Relaxed crystal structures

MnRhBi2Sb (Cmmm), relaxed in r2SCAN+rVV10:
{"group": "Cmmm", "cell": {"a": 9.111, "b": 13.183, "c": 4.025}, "sites": [["Mn", "2a", 0, 0, 0], ["Mn", "2c", 0.5, 0, 0.5], ["Rh", "4g", 0.2921, 0, 0], ["Sb", "4i", 0, 0.3538, 0], ["Bi", "8q", 0.1825, 0.1283, 0.5]]}
